Relaxed point defects in BiY3O6 (Ia-3)

Each is one defect in a periodic cell, named by the atoms that it adds and removes. Nearby atoms may have rearranged, and its site needn't be the most stable one. Unless it was free, the lattice is the bulk crystal's, which may come from another functional.

Y in place of one O atom (Bi8O47Y25, charge +5), loosely relaxed in r2SCAN:
80
Lattice="0 0 -10.7348 0 10.7348 0 10.7348 0 0" pbc="T T T"
Y 2.711 5.07 -10.696
Y 10.7 8.021 -10.418
O 6.618 4.025 -9.636
O 4.017 1.241 -9.498
O 1.624 6.66 -9.495
O 6.575 7.1 -9.451
O 4.086 8.914 -9.545
O 9.106 9.408 -9.524
O 9.695 1.574 -9.43
O 1.206 3.614 -9.297
O 9.498 6.355 -9.23
O 1.218 9.648 -9.224
O 6.696 1.101 -9.084
O 4.055 4.227 -9.037
Y 5.199 10.26 -8.343
Y 5.465 2.705 -8.215
Bi 8.443 2.684 -8.096
Y 5.614 5.725 -8.072
Y 0.314 5.407 -8.012
Bi 8.212 7.967 -7.963
Bi 2.501 8.124 -8.008
Y 10.435 10.669 -8.041
Bi 2.483 2.731 -7.896
O 4.008 6.706 -6.989
O 6.771 9.47 -7.038
O 1.274 1.174 -6.943
O 9.462 4.251 -6.889
O 9.153 1.336 -6.566
O 6.186 3.739 -6.554
O 1.039 6.911 -6.605
O 9.695 9.205 -6.585
O 3.996 9.858 -6.56
O 1.567 4.074 -6.479
O 6.83 6.573 -6.426
Y 5.356 8.136 -5.676
Y 10.707 2.699 -5.606
Y 2.676 5.772 -5.353
Y 8.071 10.39 -5.371
Y 2.568 0.237 -5.266
Y 8.018 5.065 -5.293
Y 10.696 8.012 -4.976
Y 5.437 2.802 -4.698
O 6.964 1.253 -4.277
O 3.788 4.199 -4.256
O 9.104 6.619 -4.21
O 1.589 9.402 -4.217
O 1.027 1.505 -4.096
O 9.629 3.82 -4.066
O 4.187 7.049 -4.115
O 6.539 9.16 -4.143
O 4.042 1.193 -3.893
O 1.249 6.456 -3.763
O 9.458 9.599 -3.761
O 6.681 4.223 -3.637
Bi 2.515 2.786 -2.778
Y 5.69 10.665 -2.771
Bi 8.205 2.612 -2.693
Y 4.996 5.481 -2.719
Bi 8.053 8.049 -2.667
Y 10.384 5.387 -2.632
Bi 2.635 8.017 -2.627
Y 0.312 10.678 -2.644
O 6.615 6.491 -1.574
O 4.082 9.616 -1.61
O 9.54 1.091 -1.481
O 6.562 1.508 -1.398
O 4.112 3.817 -1.413
O 1.229 4.276 -1.448
O 1.698 1.326 -1.167
O 9.544 6.931 -1.248
O 1.117 9.156 -1.23
O 9.117 4.016 -1.075
O 3.782 6.595 -1.119
O 6.922 9.49 -1.134
Y 5.373 8.024 -0.418
Y 0.052 2.652 -0.344
Y 5.292 2.62 -0.193
Y 8.071 0.266 -0.01
Y 8.002 5.65 -0.015
Y 2.668 10.402 -0.03

Y in place of one O atom (Bi8O47Y25, charge -1), loosely relaxed in r2SCAN:
80
Lattice="0 0 -10.7348 0 10.7348 0 10.7348 0 0" pbc="T T T"
Y 8.033 0.272 -10.705
Y 2.74 5.048 -10.666
Y 8.09 5.675 -10.722
Y 2.629 10.444 -10.697
Y 10.733 8.033 -10.394
O 4.029 1.262 -9.699
O 6.805 4.087 -9.665
O 9.094 9.37 -9.573
O 9.577 1.386 -9.533
O 1.247 3.922 -9.511
O 1.646 6.693 -9.549
O 6.563 7.067 -9.492
O 4.113 9.015 -9.521
O 6.575 1.033 -9.237
O 4.249 4.247 -9.211
O 9.52 6.488 -9.198
O 1.201 9.571 -9.191
Bi 8.55 3.112 -8.388
Bi 2.382 2.186 -8.253
Y 5.153 10.386 -8.155
Y 0.309 5.279 -8.05
Y 5.605 5.67 -8.086
Y 10.44 0.04 -8.03
Y 5.489 2.629 -7.997
Bi 8.201 8.006 -7.991
Bi 2.518 8.08 -7.991
O 4.006 6.6 -6.97
O 6.724 9.495 -6.976
O 1.242 0.9 -6.662
O 9.428 4.447 -6.71
O 1.055 6.922 -6.623
O 9.652 9.172 -6.618
O 9.252 1.301 -6.501
O 6.018 4.022 -6.505
O 1.465 4.059 -6.47
O 3.875 9.509 -6.472
O 6.866 6.639 -6.444
Y 10.722 2.674 -5.624
Y 5.359 8.067 -5.64
Y 2.624 5.628 -5.423
Y 8.069 10.498 -5.44
Y 2.723 0.258 -5.279
Y 7.945 5.065 -5.297
Y 10.711 8.038 -5.012
Y 5.358 2.703 -4.783
O 6.985 1.259 -4.188
O 3.737 4.146 -4.189
O 9.101 6.643 -4.218
O 1.599 9.426 -4.197
O 4.183 6.994 -4.095
O 6.528 9.14 -4.104
O 1.091 1.572 -4.012
O 9.612 3.787 -4.035
O 4.102 1.153 -3.752
O 1.242 6.457 -3.814
O 9.462 9.634 -3.807
O 6.617 4.215 -3.677
Bi 8.172 2.639 -2.668
Bi 2.55 2.728 -2.678
Y 4.996 5.438 -2.708
Y 10.403 5.358 -2.667
Bi 8.074 8.069 -2.681
Y 5.711 10.68 -2.716
Y 0.306 0.001 -2.649
Bi 2.629 8.024 -2.645
O 9.476 1.113 -1.555
O 1.266 4.267 -1.55
O 6.648 6.5 -1.597
O 4.056 9.602 -1.618
O 6.546 1.512 -1.364
O 4.183 3.844 -1.362
O 9.618 6.937 -1.273
O 1.103 9.178 -1.247
O 1.584 1.3 -1.125
O 9.16 4.082 -1.129
O 3.81 6.634 -1.128
O 6.913 9.455 -1.148
Y 5.36 8.048 -0.385
Y 0.021 2.711 -0.176
Y 5.379 2.696 -0.052

Y in place of one O atom (Bi8O47Y25, charge +2, atomic moments summing to 0.6 μB), loosely relaxed in r2SCAN:
80
Lattice="0 0 -10.7348 0 10.7348 0 10.7348 0 0" pbc="T T T"
Y 8.042 0.319 -10.731
Y 5.485 2.787 -10.723
Y 2.696 5.05 -10.688
Y 0.014 8.032 -10.397
O 6.881 4.172 -9.676
O 3.96 1.248 -9.595
O 9.1 9.438 -9.571
O 9.461 1.625 -9.467
O 1.081 3.899 -9.487
O 1.651 6.681 -9.538
O 6.597 7.11 -9.489
O 4.179 9.027 -9.537
O 4.194 4.298 -9.159
O 9.532 6.441 -9.198
O 1.225 9.577 -9.167
O 6.494 1.324 -8.96
Bi 2.026 2.071 -8.439
Y 5.154 10.359 -8.18
Bi 8.163 2.744 -8.068
Y 5.735 5.643 -8.119
Y 10.367 10.726 -8.079
Y 0.357 5.346 -7.982
Bi 8.22 7.982 -7.993
Bi 2.571 8.06 -8.01
Y 4.815 2.665 -7.938
O 4.085 6.576 -6.981
O 6.741 9.491 -7.008
O 9.421 4.298 -6.883
O 1.126 0.907 -6.698
O 9.078 1.327 -6.569
O 6.179 3.75 -6.641
O 1.117 6.959 -6.616
O 9.665 9.189 -6.609
O 6.91 6.589 -6.451
O 3.918 9.615 -6.499
O 1.472 4.086 -6.42
Y 5.371 8.056 -5.661
Y 0 2.687 -5.641
Y 2.674 5.649 -5.401
Y 8.076 10.408 -5.384
Y 2.663 0.291 -5.278
Y 8.058 5.075 -5.303
Y 0.021 8.058 -5.008
Y 5.445 2.73 -4.746
O 7.012 1.249 -4.199
O 3.822 4.146 -4.21
O 9.153 6.648 -4.235
O 1.617 9.453 -4.197
O 9.625 3.803 -4.067
O 4.216 6.997 -4.099
O 6.543 9.148 -4.119
O 1.102 1.582 -4.025
O 4.134 1.152 -3.813
O 1.281 6.472 -3.802
O 9.486 9.626 -3.795
O 6.691 4.228 -3.691
Bi 2.611 2.716 -2.695
Bi 8.201 2.653 -2.681
Y 5.019 5.443 -2.697
Y 10.441 5.377 -2.672
Bi 2.668 8.014 -2.662
Bi 8.098 8.071 -2.681
Y 5.726 10.685 -2.714
Y 0.336 10.709 -2.65
O 1.278 4.225 -1.555
O 6.658 6.518 -1.607
O 4.095 9.603 -1.615
O 9.496 1.07 -1.501
O 6.57 1.536 -1.304
O 4.218 3.839 -1.32
O 9.644 6.953 -1.286
O 1.632 1.283 -1.161
O 1.134 9.162 -1.239
O 9.172 4.072 -1.121
O 3.799 6.617 -1.125
O 6.946 9.489 -1.131
Y 5.382 8.043 -0.408
Y 0.029 2.658 -0.299
Y 8.094 5.721 -0.034
Y 2.658 10.39 -0.018

Y in place of one O atom (Bi8O47Y25, charge +4, atomic moments summing to 0.6 μB), loosely relaxed in r2SCAN:
80
Lattice="0 0 -10.7348 0 10.7348 0 10.7348 0 0" pbc="T T T"
Y 8.074 0.282 -10.732
Y 2.676 5.062 -10.691
Y 10.716 8.034 -10.414
O 4.053 1.224 -9.565
O 6.651 4.052 -9.616
O 1.622 6.684 -9.515
O 6.566 7.084 -9.468
O 4.132 8.954 -9.525
O 9.123 9.423 -9.543
O 9.713 1.572 -9.435
O 1.086 3.798 -9.419
O 9.483 6.396 -9.214
O 1.242 9.656 -9.205
O 6.714 1.142 -9.035
O 4.049 4.177 -9.014
Y 5.146 10.326 -8.265
Y 5.409 2.691 -8.136
Bi 8.441 2.713 -8.116
Y 5.643 5.701 -8.078
Bi 2.368 2.604 -8.028
Y 0.314 5.413 -8.022
Bi 8.19 7.99 -7.984
Bi 2.53 8.11 -7.999
Y 10.429 10.666 -8.031
O 4.027 6.652 -6.984
O 6.735 9.493 -7.018
O 9.478 4.267 -6.874
O 1.229 1.071 -6.839
O 9.131 1.345 -6.568
O 6.28 3.78 -6.572
O 1.068 6.918 -6.599
O 9.669 9.187 -6.59
O 1.581 4.024 -6.533
O 3.931 9.716 -6.53
O 6.862 6.592 -6.45
Y 5.356 8.105 -5.666
Y 10.722 2.686 -5.61
Y 2.674 5.72 -5.375
Y 8.061 10.399 -5.376
Y 2.607 0.259 -5.262
Y 8.021 5.058 -5.306
Y 10.712 8.026 -4.984
Y 5.4 2.773 -4.761
O 6.952 1.255 -4.271
O 3.78 4.174 -4.225
O 9.113 6.63 -4.219
O 1.589 9.425 -4.205
O 1.053 1.535 -4.056
O 9.624 3.813 -4.073
O 4.188 7.008 -4.117
O 6.535 9.158 -4.135
O 4.073 1.178 -3.838
O 1.253 6.456 -3.785
O 9.46 9.614 -3.772
O 6.659 4.213 -3.674
Y 5.704 10.672 -2.751
Bi 8.18 2.623 -2.71
Bi 2.552 2.751 -2.74
Y 10.386 5.39 -2.653
Y 4.996 5.459 -2.707
Bi 8.065 8.054 -2.669
Bi 2.64 8.012 -2.642
Y 0.312 10.69 -2.637
O 6.623 6.496 -1.583
O 4.089 9.6 -1.615
O 9.513 1.096 -1.499
O 1.242 4.273 -1.513
O 6.57 1.511 -1.37
O 4.133 3.833 -1.363
O 9.566 6.939 -1.253
O 1.127 9.156 -1.235
O 1.666 1.315 -1.128
O 9.105 4.04 -1.102
O 3.78 6.603 -1.115
O 6.936 9.489 -1.124
Y 0.032 2.684 -0.362
Y 5.372 8.031 -0.412
Y 5.333 2.649 -0.141
Y 8.009 5.663 -0.014
Y 2.686 10.401 -0.029

Bi in place of one O atom (Bi9O47Y24, charge +1), loosely relaxed in r2SCAN:
80
Lattice="0 0 -10.7348 0 10.7348 0 10.7348 0 0" pbc="T T T"
Y 5.365 2.675 -10.402
Y 10.726 8.073 -10.439
O 0.966 4 -9.561
O 6.937 4.114 -9.628
O 9.168 9.443 -9.583
O 3.917 1.106 -9.512
O 1.594 6.748 -9.545
O 4.124 8.926 -9.538
O 9.615 1.64 -9.429
O 6.517 7.015 -9.432
O 6.765 0.887 -9.322
O 3.977 4.422 -9.305
O 9.487 6.48 -9.245
O 1.239 9.652 -9.199
Y 5.251 10.325 -8.334
Bi 2.352 2.698 -8.25
Bi 8.092 2.582 -8.115
Y 5.613 5.409 -8.1
Y 0.248 5.419 -8.04
Bi 8.133 7.957 -7.993
Bi 2.574 8.094 -8.008
Y 10.407 10.709 -8.045
Bi 5.054 2.325 -7.271
O 9.377 4.206 -6.979
O 4.049 6.572 -6.982
O 6.751 9.478 -6.988
O 1.293 1.106 -6.916
O 1.548 4.057 -6.61
O 1.078 6.905 -6.597
O 9.667 9.184 -6.606
O 3.939 9.65 -6.569
O 9.157 1.272 -6.53
O 6.917 6.603 -6.503
O 6.231 3.928 -6.293
Y 10.714 2.677 -5.699
Y 5.372 8.062 -5.715
Y 2.69 5.671 -5.397
Y 8.052 10.411 -5.37
Y 2.691 0.332 -5.344
Y 8.024 5.036 -5.335
Y 0.007 8.058 -5.021
Y 5.452 2.777 -4.495
O 9.161 6.635 -4.285
O 1.603 9.496 -4.301
O 7.046 1.257 -4.14
O 1.112 1.58 -4.102
O 9.635 3.816 -4.128
O 3.739 4.16 -4.125
O 4.228 6.964 -4.139
O 6.497 9.168 -4.136
O 4.123 1.101 -3.798
O 1.297 6.506 -3.789
O 9.467 9.609 -3.759
O 6.721 4.326 -3.576
Y 0.356 0.003 -2.695
Y 10.406 5.389 -2.717
Bi 8.057 8.027 -2.727
Bi 2.701 8.083 -2.735
Y 5.733 10.697 -2.672
Bi 2.64 2.704 -2.619
Bi 8.149 2.674 -2.615
Y 4.994 5.438 -2.635
O 9.55 1.145 -1.573
O 1.256 4.218 -1.642
O 6.617 6.513 -1.555
O 4.124 9.611 -1.576
O 6.521 1.612 -1.307
O 4.223 3.776 -1.284
O 9.604 6.98 -1.322
O 1.147 9.159 -1.302
O 3.748 6.679 -1.193
O 6.971 9.434 -1.164
O 1.605 1.291 -1.063
O 9.18 4.127 -1.128
Y 5.377 8.012 -0.391
Y 10.731 2.721 -0.345
Y 8.13 0.246 -0.083
Y 2.62 5.15 -0.04
Y 8.046 5.703 -0.016
Y 2.683 10.383 -0.005

Bi in place of one O atom (Bi9O47Y24, charge +3), loosely relaxed in r2SCAN:
80
Lattice="0 0 -10.7348 0 10.7348 0 10.7348 0 0" pbc="T T T"
Y 2.669 5.047 -10.718
Y 2.671 10.378 -10.703
Y 5.374 2.725 -10.376
Y 10.695 8.079 -10.366
O 6.874 4.204 -9.61
O 1.621 6.71 -9.562
O 4.229 8.942 -9.618
O 9.652 1.602 -9.486
O 3.731 1.255 -9.393
O 1.16 3.796 -9.414
O 8.855 9.422 -9.356
O 6.599 7.209 -9.347
O 6.715 1.128 -9.223
O 9.541 6.434 -9.249
O 1.17 9.654 -9.176
O 4.077 4.284 -9.139
Y 6.393 9.501 -9.118
Bi 8.078 2.768 -8.054
Y 10.379 0.071 -8.015
Bi 2.604 2.838 -7.999
Y 0.34 5.398 -8.036
Y 5.674 5.444 -8.04
Bi 2.64 8.111 -8.044
Bi 8.437 7.75 -7.658
Bi 4.803 0.551 -7.546
O 4.041 6.598 -6.974
O 6.888 9.339 -6.976
O 1.263 1.212 -6.916
O 9.416 4.326 -6.942
O 6.441 3.741 -6.667
O 1.063 7.001 -6.641
O 9.086 1.355 -6.503
O 1.525 4.156 -6.477
O 9.723 9.282 -6.51
O 6.826 6.562 -6.384
O 3.772 9.644 -6.373
Y 10.681 2.742 -5.668
Y 5.343 8.079 -5.653
Y 2.656 5.753 -5.371
Y 8.001 5.033 -5.319
Y 8.074 10.435 -5.309
Y 2.491 0.342 -5.234
Y 5.389 2.75 -4.972
Y 10.73 8.063 -4.963
O 3.768 4.129 -4.28
O 6.917 1.291 -4.231
O 9.026 6.724 -4.178
O 1.523 9.476 -4.174
O 1.025 1.605 -4.053
O 9.584 3.87 -4.091
O 4.189 6.985 -4.089
O 6.478 9.212 -4.067
O 4.073 1.174 -3.879
O 6.593 4.205 -3.784
O 1.207 6.477 -3.811
O 9.434 9.623 -3.697
Y 5.654 0.055 -2.676
Bi 2.642 2.728 -2.665
Bi 8.062 2.736 -2.683
Y 4.971 5.328 -2.723
Bi 2.591 8.026 -2.686
Bi 8.072 8.074 -2.664
Y 0.326 0.018 -2.618
Y 10.38 5.385 -2.649
O 4.037 9.573 -1.676
O 9.532 1.229 -1.608
O 1.253 4.259 -1.559
O 6.588 6.448 -1.605
O 6.532 1.655 -1.276
O 4.2 3.743 -1.254
O 9.591 7.011 -1.283
O 3.676 6.538 -1.239
O 1.096 9.18 -1.209
O 1.652 1.299 -1.092
O 9.135 4.126 -1.106
O 6.771 9.575 -0.778
Y 5.216 7.919 -0.589
Y 0.035 2.727 -0.325
Y 8.16 0.496 -0.095
Y 8.032 5.746 -0.009

Bi in place of one O atom (Bi9O47Y24, charge +5), loosely relaxed in r2SCAN:
80
Lattice="0 0 -10.7348 0 10.7348 0 10.7348 0 0" pbc="T T T"
Y 2.657 10.395 -10.724
Y 5.331 2.815 -10.467
Y 10.678 8.096 -10.401
O 4.04 8.837 -9.671
O 6.863 4.186 -9.586
O 1.625 6.728 -9.508
O 3.83 1.303 -9.417
O 9.528 1.61 -9.449
O 1.163 3.735 -9.367
O 9.544 6.434 -9.266
O 6.529 7.213 -9.345
O 8.923 9.364 -9.343
O 1.152 9.684 -9.21
O 4.032 4.308 -9.145
O 6.486 0.748 -9.02
Y 5.996 9.266 -8.795
Bi 2.547 8.15 -8.06
Y 10.378 0.085 -8.026
Bi 8.107 2.782 -7.983
Bi 2.529 2.954 -7.97
Y 0.3 5.427 -8.03
Y 5.654 5.446 -8.021
Bi 8.523 7.832 -7.68
Bi 4.95 1.085 -7.595
O 1.307 1.253 -6.974
O 9.372 4.266 -6.973
O 4.039 6.703 -7.005
O 4.288 9.909 -6.978
O 6.971 9.317 -6.895
O 6.346 3.683 -6.65
O 1.011 6.955 -6.625
O 9.118 1.369 -6.479
O 1.504 4.174 -6.485
O 9.785 9.303 -6.513
O 6.804 6.535 -6.362
Y 10.687 2.728 -5.633
Y 5.421 8.072 -5.634
Y 2.67 5.79 -5.371
Y 2.5 0.3 -5.31
Y 8.011 5.05 -5.278
Y 8.112 10.448 -5.269
Y 10.721 8.031 -4.946
Y 5.444 2.807 -4.845
O 3.754 4.151 -4.267
O 1.589 9.449 -4.266
O 6.981 1.317 -4.162
O 9.074 6.664 -4.193
O 4.115 1.111 -4.094
O 1.096 1.546 -4.108
O 9.585 3.812 -4.059
O 4.196 7.023 -4.108
O 6.496 9.23 -4.067
O 1.242 6.475 -3.785
O 6.625 4.238 -3.714
O 9.466 9.595 -3.699
Y 5.672 0.037 -2.687
Bi 2.616 2.722 -2.662
Y 4.961 5.38 -2.731
Bi 2.598 8.048 -2.681
Bi 8.062 8.063 -2.651
Y 0.317 0.006 -2.627
Bi 8.078 2.706 -2.601
Y 10.387 5.377 -2.647
O 4.044 9.625 -1.665
O 1.265 4.193 -1.562
O 6.582 6.448 -1.589
O 9.48 1.127 -1.529
O 4.177 3.783 -1.275
O 9.586 7 -1.285
O 6.515 1.603 -1.169
O 3.673 6.562 -1.246
O 1.105 9.187 -1.238
O 1.62 1.307 -1.107
O 9.17 4.124 -1.063
O 6.838 9.494 -0.974
Y 5.239 7.949 -0.621
Y 10.712 2.668 -0.306
Y 8.062 0.336 -0.008
Y 2.655 5.089 -0.009
Y 8.032 5.736 -0.007

Bi in place of one O atom (Bi9O47Y24, charge -1), loosely relaxed in r2SCAN:
80
Lattice="0 0 -10.7348 0 10.7348 0 10.7348 0 0" pbc="T T T"
Y 8.079 5.675 -10.675
Y 5.365 2.757 -10.354
Y 10.721 8.028 -10.386
O 3.873 1.114 -9.939
O 4.351 4.741 -9.574
O 9.132 9.428 -9.603
O 1.128 3.868 -9.508
O 7.065 4.076 -9.498
O 1.598 6.685 -9.546
O 4.182 9.032 -9.501
O 9.538 1.612 -9.432
O 6.569 6.986 -9.412
O 6.662 0.994 -9.255
O 1.222 9.583 -9.168
O 9.509 6.466 -9.143
Bi 2.034 1.931 -8.709
Y 5.119 10.597 -8.24
Y 0.347 5.314 -7.985
Y 5.69 5.368 -8.012
Bi 8.077 7.983 -8.003
Bi 2.625 8.057 -8.004
Y 10.299 10.682 -8.044
Bi 7.956 2.627 -7.94
Bi 4.238 2.722 -7.214
O 9.4 4.177 -6.997
O 6.671 9.583 -6.987
O 4.096 6.57 -6.945
O 1.144 0.963 -6.831
O 1.131 6.938 -6.615
O 9.619 9.136 -6.577
O 9.13 1.212 -6.455
O 3.856 9.618 -6.52
O 6.633 3.805 -6.366
O 1.379 4.142 -6.37
O 6.957 6.659 -6.428
Y 10.712 2.661 -5.663
Y 5.356 8.089 -5.709
Y 2.719 5.568 -5.413
Y 2.663 0.357 -5.326
Y 8.106 5.054 -5.325
Y 8.054 10.369 -5.337
Y 0.032 8.035 -5.022
Y 5.517 2.793 -4.662
O 1.577 9.486 -4.286
O 9.208 6.651 -4.201
O 7.042 1.241 -4.137
O 1.099 1.553 -4.074
O 9.636 3.812 -4.079
O 3.809 4.155 -4.059
O 4.281 6.953 -4.114
O 6.492 9.156 -4.092
O 4.172 1.119 -3.818
O 1.321 6.457 -3.79
O 9.451 9.56 -3.735
O 6.722 4.331 -3.613
Bi 2.729 8.02 -2.778
Y 10.437 5.362 -2.679
Bi 8.056 8.015 -2.671
Y 0.332 10.707 -2.692
Bi 2.683 2.687 -2.622
Bi 8.125 2.675 -2.605
Y 5.024 5.409 -2.615
Y 5.731 10.719 -2.641
O 9.495 1.117 -1.569
O 1.266 4.175 -1.607
O 4.137 9.543 -1.615
O 6.638 6.474 -1.492
O 6.536 1.636 -1.269
O 4.219 3.734 -1.305
O 9.6 6.933 -1.26
O 1.1 9.072 -1.316
O 1.553 1.202 -1.151
O 3.74 6.683 -1.209
O 9.192 4.096 -1.091
O 6.952 9.441 -1.117
Y 10.718 2.644 -0.329
Y 5.385 7.99 -0.32
Y 2.656 10.26 -0.104
Y 8.061 0.311 -0.006
Y 2.678 5.123 -0.011

Bi in place of one O atom (Bi9O47Y24, charge -3), loosely relaxed in r2SCAN:
80
Lattice="0 0 -10.7348 0 10.7348 0 10.7348 0 0" pbc="T T T"
Y 2.648 5.127 -10.715
Y 8.115 5.675 -10.685
O 4.091 1.115 -10.382
Y 5.378 2.819 -10.408
Y 10.718 8.032 -10.393
O 0.886 4.173 -9.688
O 4.393 4.84 -9.612
O 9.09 9.442 -9.635
O 7.103 4.118 -9.484
O 1.678 6.784 -9.523
O 4.2 9.021 -9.513
O 9.512 1.611 -9.41
O 6.589 7.006 -9.443
O 6.672 1.021 -9.244
O 1.081 9.509 -9.175
O 9.502 6.524 -9.143
Bi 2.3 1.469 -8.642
Y 5.068 10.659 -8.263
Y 0.334 5.33 -8.001
Y 5.694 5.418 -8.021
Bi 8.055 8.026 -8.03
Bi 2.586 8.15 -7.996
Y 10.259 10.697 -8.038
Bi 7.904 2.632 -7.927
Bi 4.265 2.807 -7.268
O 9.391 4.19 -6.999
O 4.1 6.619 -6.958
O 6.659 9.618 -6.996
O 1.058 0.91 -6.759
O 1.138 6.997 -6.615
O 9.589 9.149 -6.568
O 9.091 1.238 -6.433
O 6.615 3.883 -6.372
O 6.982 6.691 -6.442
O 3.939 9.632 -6.405
O 1.369 4.213 -6.347
Y 0.011 2.681 -5.71
Y 5.367 8.106 -5.702
Y 2.688 0.371 -5.365
Y 2.731 5.596 -5.429
Y 8.115 5.071 -5.33
Y 8.025 10.385 -5.342
Y 0.032 8.068 -5.023
Y 5.524 2.776 -4.696
O 1.558 9.53 -4.305
O 9.198 6.686 -4.193
O 7.018 1.23 -4.138
O 1.136 1.614 -4.057
O 9.673 3.857 -4.128
O 3.805 4.135 -4.079
O 4.299 6.941 -4.125
O 6.501 9.158 -4.06
O 4.198 1.104 -3.843
O 1.313 6.479 -3.808
O 9.446 9.594 -3.732
O 6.735 4.316 -3.621
Bi 2.739 8.037 -2.794
Y 0.352 0.007 -2.693
Y 10.464 5.347 -2.698
Bi 8.072 8.042 -2.664
Y 5.721 0.012 -2.612
Bi 2.718 2.651 -2.581
Bi 8.199 2.655 -2.621
Y 5.027 5.404 -2.635
O 1.311 4.15 -1.691
O 4.144 9.505 -1.652
O 9.507 1.102 -1.554
O 6.648 6.471 -1.5
O 6.608 1.704 -1.299
O 4.244 3.806 -1.317
O 9.619 6.909 -1.278
O 1.115 9.066 -1.343
O 3.711 6.69 -1.237
O 1.53 1.174 -1.141
O 9.198 4.074 -1.118
O 6.929 9.466 -1.101
Y 5.375 7.976 -0.333
Y 0.057 2.656 -0.214
Y 2.686 10.249 -0.099
Y 8.057 0.344 -0.003

Bi in place of one O atom (Bi9O47Y24, charge +2, atomic moments summing to 0.8 μB), loosely relaxed in r2SCAN:
80
Lattice="0 0 -10.7348 0 10.7348 0 10.7348 0 0" pbc="T T T"
Y 2.678 5.09 -10.716
Y 5.409 2.651 -10.458
Y 0.01 8.055 -10.435
O 6.919 4.12 -9.617
O 9.17 9.434 -9.593
O 3.933 1.132 -9.487
O 0.983 3.984 -9.543
O 1.636 6.727 -9.52
O 6.532 7.048 -9.454
O 4.126 8.931 -9.544
O 9.625 1.655 -9.425
O 6.778 0.908 -9.342
O 4.028 4.244 -9.151
O 9.5 6.472 -9.241
O 1.238 9.657 -9.2
Y 5.274 10.318 -8.367
Bi 2.217 2.612 -8.239
Bi 8.11 2.586 -8.118
Y 5.657 5.501 -8.098
Y 0.254 5.42 -8.025
Bi 8.158 7.978 -8.001
Bi 2.569 8.113 -8.003
Y 10.387 10.693 -8.05
Bi 4.969 2.365 -7.355
O 9.371 4.201 -6.971
O 4.054 6.603 -6.997
O 6.767 9.499 -6.994
O 1.243 1.066 -6.87
O 1.539 4.021 -6.612
O 1.088 6.9 -6.595
O 9.672 9.172 -6.606
O 3.976 9.728 -6.574
O 9.142 1.273 -6.536
O 6.914 6.614 -6.502
O 6.167 3.938 -6.379
Y 10.692 2.67 -5.668
Y 5.37 8.09 -5.712
Y 2.695 5.675 -5.403
Y 8.067 10.403 -5.363
Y 2.658 0.311 -5.316
Y 8.027 5.052 -5.338
Y 0.011 8.047 -5.012
Y 5.436 2.809 -4.533
O 9.162 6.628 -4.287
O 1.613 9.475 -4.265
O 7.016 1.275 -4.197
O 1.113 1.587 -4.068
O 9.627 3.824 -4.119
O 3.732 4.165 -4.117
O 4.221 6.977 -4.139
O 6.509 9.17 -4.142
O 4.121 1.13 -3.84
O 1.297 6.489 -3.802
O 9.477 9.606 -3.756
O 6.7 4.32 -3.61
Y 10.417 5.394 -2.709
Bi 8.061 8.027 -2.724
Bi 2.684 8.054 -2.706
Y 0.353 10.729 -2.673
Y 5.722 10.7 -2.705
Bi 2.635 2.71 -2.612
Bi 8.15 2.672 -2.646
Y 4.988 5.449 -2.635
O 9.546 1.159 -1.577
O 1.284 4.248 -1.598
O 6.62 6.512 -1.564
O 4.112 9.616 -1.595
O 6.526 1.597 -1.342
O 9.609 6.977 -1.317
O 1.152 9.162 -1.282
O 4.23 3.795 -1.243
O 6.965 9.445 -1.186
O 1.605 1.299 -1.053
O 9.169 4.122 -1.144
O 3.758 6.647 -1.147
Y 10.724 2.729 -0.357
Y 5.379 8.026 -0.408
Y 8.136 0.236 -0.104
Y 8.052 5.709 -0.023
Y 2.682 10.387 -0.007

Bi in place of one O atom (Bi9O47Y24, charge +4, atomic moments summing to 0.8 μB), loosely relaxed in r2SCAN:
80
Lattice="0 0 -10.7348 0 10.7348 0 10.7348 0 0" pbc="T T T"
Y 2.673 5.039 -10.728
Y 2.667 10.394 -10.702
Y 5.358 2.734 -10.388
Y 10.696 8.079 -10.368
O 6.882 4.176 -9.597
O 1.601 6.678 -9.57
O 4.284 9.025 -9.587
O 9.61 1.609 -9.476
O 3.718 1.286 -9.392
O 1.225 3.714 -9.354
O 6.589 7.168 -9.373
O 8.864 9.421 -9.373
O 6.617 1.033 -9.185
O 9.525 6.444 -9.209
Y 6.49 9.405 -9.183
O 1.175 9.649 -9.169
O 4.078 4.288 -9.142
Y 10.383 0.078 -8.018
Bi 8.066 2.768 -8.021
Y 0.347 5.396 -8.034
Y 5.675 5.44 -8.038
Bi 2.638 8.099 -8.049
Bi 2.639 2.882 -7.946
Bi 4.855 0.536 -7.624
Bi 8.457 7.742 -7.641
O 9.393 4.309 -6.962
O 4.045 6.597 -6.97
O 6.812 9.43 -7.003
O 1.294 1.238 -6.944
O 6.411 3.739 -6.657
O 1.059 7.012 -6.651
O 9.108 1.352 -6.49
O 1.515 4.172 -6.473
O 9.711 9.279 -6.514
O 3.782 9.658 -6.45
O 6.84 6.582 -6.391
Y 10.685 2.742 -5.66
Y 5.338 8.094 -5.663
Y 2.659 5.765 -5.359
Y 8.002 5.043 -5.308
Y 8.069 10.447 -5.301
Y 2.478 0.313 -5.244
Y 10.72 8.061 -4.955
Y 5.407 2.77 -4.943
O 3.764 4.133 -4.28
O 6.932 1.306 -4.211
O 9.033 6.714 -4.181
O 1.521 9.472 -4.18
O 1.033 1.593 -4.064
O 9.581 3.87 -4.089
O 4.186 7.001 -4.09
O 6.475 9.221 -4.074
O 4.077 1.158 -3.947
O 6.597 4.218 -3.775
O 1.206 6.484 -3.803
O 9.432 9.621 -3.697
Y 5.651 0.055 -2.689
Bi 2.635 2.72 -2.671
Bi 8.07 2.747 -2.668
Y 4.965 5.342 -2.724
Bi 2.581 8.032 -2.683
Bi 8.063 8.071 -2.664
Y 0.321 0.015 -2.619
Y 10.382 5.385 -2.638
O 4.036 9.586 -1.667
O 9.534 1.232 -1.598
O 6.574 6.457 -1.595
O 1.254 4.237 -1.547
O 6.529 1.651 -1.26
O 4.198 3.746 -1.261
O 9.578 7.003 -1.268
O 3.665 6.543 -1.233
O 1.093 9.183 -1.206
O 1.648 1.298 -1.096
O 9.153 4.124 -1.086
O 6.802 9.558 -0.808
Y 5.192 7.929 -0.598
Y 0.037 2.71 -0.31
Y 8.146 0.516 -0.11
Y 8.023 5.741 -0.004
